Relaxed point defects in PbSe (Cmcm)

Each is one defect in a periodic cell, named by the atoms that it adds and removes. Nearby atoms may have rearranged, and its site needn't be the most stable one. Unless it was free, the lattice is the bulk crystal's, which may come from another functional.

Tl in place of one Pb atom (Pb23Se24Tl, charge +1), relaxed in r2SCAN+rVV10:
48
Lattice="0 -11.9975 0 -6.4138 -5.9988 8.863 -6.4138 -5.9988 -8.863" pbc="T T T"
Tl -6.398 -16.025 -7.746
Se -6.404 -13.337 -7.675
Se -8.377 -16.399 -5.716
Se -4.378 -4.356 -5.684
Pb -8.56 -13.545 -5.498
Pb -4.247 -13.509 -5.481
Se -6.399 -10.299 -5.47
Pb -6.393 -7.457 -5.545
Pb -6.386 -16.455 -3.307
Se -6.408 -13.648 -3.27
Pb -8.485 -10.451 -3.349
Pb -4.277 -10.422 -3.336
Se -4.228 -7.636 -3.26
Se -8.58 -19.662 -3.24
Pb -10.69 -19.573 -1.106
Se -8.565 -16.357 -1.143
Pb -8.554 -13.543 -1.096
Pb -4.261 -13.535 -1.087
Se -6.399 -10.362 -1.145
Pb -6.4 -7.545 -1.067
Pb -2.117 -7.533 -1.103
Se -4.236 -4.348 -1.139
Se -10.879 -10.435 -0.969
Se -1.974 -10.386 -1.005
Se -8.558 -19.667 1.131
Pb -10.653 -16.477 1.093
Pb -6.39 -16.472 1.081
Se -6.396 -13.669 1.141
Se -2.066 -13.65 1.138
Pb -8.54 -10.479 1.09
Pb -4.246 -10.481 1.066
Se -4.235 -7.671 1.123
Pb -2.138 -4.457 1.086
Se -10.728 -13.667 1.152
Se -8.551 -16.37 3.274
Pb -8.543 -13.556 3.322
Pb -4.254 -13.565 3.332
Se -6.401 -10.356 3.272
Pb -6.407 -7.544 3.313
Se -4.238 -4.388 3.275
Pb -6.397 -16.477 5.485
Se -6.387 -13.665 5.523
Pb -4.3 -10.453 5.519
Pb -8.506 -10.448 5.503
Se -8.539 -19.647 5.555
Se -4.252 -7.651 5.552
Se -6.392 -10.392 7.629
Pb -6.4 -7.533 7.801

Tl in place of one Pb atom (Pb23Se24Tl, atomic moments summing to 0.7 μB), relaxed in r2SCAN+rVV10:
48
Lattice="0 -11.9975 0 -6.4138 -5.9988 8.863 -6.4138 -5.9988 -8.863" pbc="T T T"
Tl -6.413 -16.377 -7.761
Se -6.416 -13.512 -7.687
Se -8.549 -16.361 -5.566
Se -6.425 -10.291 -5.562
Se -4.264 -4.353 -5.556
Pb -8.546 -13.538 -5.53
Pb -4.297 -13.537 -5.522
Pb -6.428 -7.477 -5.549
Se -8.567 -19.636 -3.27
Pb -6.404 -16.455 -3.321
Se -6.423 -13.647 -3.283
Pb -4.273 -10.46 -3.35
Pb -8.565 -10.444 -3.34
Se -4.267 -7.65 -3.285
Se -2.14 -10.404 -1.159
Pb -10.72 -19.577 -1.089
Se -8.562 -16.351 -1.146
Pb -4.268 -13.55 -1.095
Pb -8.575 -13.541 -1.091
Se -10.712 -10.408 -1.143
Se -6.418 -10.371 -1.15
Pb -6.417 -7.562 -1.096
Pb -2.129 -7.583 -1.089
Se -4.269 -4.361 -1.148
Se -8.556 -19.656 1.139
Pb -10.717 -16.478 1.085
Pb -6.404 -16.469 1.077
Se -6.414 -13.661 1.143
Se -2.125 -13.652 1.143
Pb -8.564 -10.466 1.087
Pb -4.263 -10.465 1.078
Se -4.266 -7.657 1.132
Pb -2.105 -4.473 1.073
Se -10.705 -13.658 1.157
Se -8.549 -16.371 3.281
Pb -8.565 -13.564 3.321
Pb -4.279 -13.555 3.332
Se -6.418 -10.365 3.28
Pb -6.423 -7.556 3.34
Se -4.273 -4.366 3.281
Pb -6.412 -16.472 5.482
Pb -8.549 -10.465 5.513
Pb -4.267 -10.435 5.51
Se -8.542 -19.653 5.579
Se -6.408 -13.657 5.559
Se -4.28 -7.627 5.575
Se -6.405 -10.326 7.72
Pb -6.417 -7.495 7.793
